Relaxed crystal structures

Pd2InSn2 (P4/mbm), relaxed in r2SCAN:
{"group": "P4/mbm", "cell": {"a": 7.822, "c": 3.335}, "sites": [["Sn", "4g", 0.1618, 0.6618, 0], ["Pd", "4h", 0.3677, 0.8677, 0.5], ["In", "2b", 0, 0, 0.5]]}

Pd5CuP (P4/mmm), relaxed in r2SCAN:
{"group": "P4/mmm", "cell": {"a": 3.89, "c": 6.726}, "sites": [["Pd", "1a", 0, 0, 0], ["Pd", "4i", 0, 0.5, 0.2909], ["Cu", "1c", 0.5, 0.5, 0], ["P", "1b", 0, 0, 0.5]]}
